Relaxed crystal structures

IrTe6Br3 (R-3c), relaxed in HSE06+D3:
{"group": "R-3c", "cell": {"a": 14.42, "c": 9.639}, "sites": [["Ir", "6a", 0, 0, 0.25], ["Te", "36f", 0.0751, 0.1746, 0.0943], ["Br", "18e", 0.7271, 0, 0.25]]}

IrTe6Cl3 (R-3c), relaxed in HSE06+D3:
{"group": "R-3c", "cell": {"a": 14.086, "c": 9.552}, "sites": [["Ir", "6a", 0, 0, 0.25], ["Te", "36f", 0.0789, 0.179, 0.0942], ["Cl", "18e", 0.729, 0, 0.25]]}

RhTe6Cl3 (R-3c), relaxed in HSE06+D3:
{"group": "R-3c", "cell": {"a": 14.078, "c": 9.509}, "sites": [["Rh", "6a", 0, 0, 0.25], ["Te", "36f", 0.0782, 0.1792, 0.0937], ["Cl", "18e", 0.7297, 0, 0.25]]}

RhTe6Br3 (R-3c), relaxed in HSE06+D3:
{"group": "R-3c", "cell": {"a": 14.409, "c": 9.608}, "sites": [["Rh", "6a", 0, 0, 0.25], ["Te", "36f", 0.0744, 0.1748, 0.0937], ["Br", "18e", 0.7279, 0, 0.25]]}

IrTe6I3 (R-3c), relaxed in HSE06+D3:
{"group": "R-3c", "cell": {"a": 14.971, "c": 9.802}, "sites": [["Ir", "6a", 0, 0, 0.25], ["Te", "36f", 0.0692, 0.1673, 0.095], ["I", "18e", 0.7277, 0, 0.25]]}

IrTe6I3 (R-3c), relaxed in rev-vdW-DF2:
{"group": "R-3c", "cell": {"a": 15.411, "c": 10.048}, "sites": [["Ir", "6a", 0, 0, 0.25], ["Te", "36f", 0.0688, 0.1646, 0.0969], ["I", "18e", 0.7284, 0, 0.25]]}

RhTe6I3 (R-3c), relaxed in HSE06+D3:
{"group": "R-3c", "cell": {"a": 14.966, "c": 9.779}, "sites": [["Rh", "6a", 0, 0, 0.25], ["Te", "36f", 0.0682, 0.1673, 0.0944], ["I", "18e", 0.7289, 0, 0.25]]}
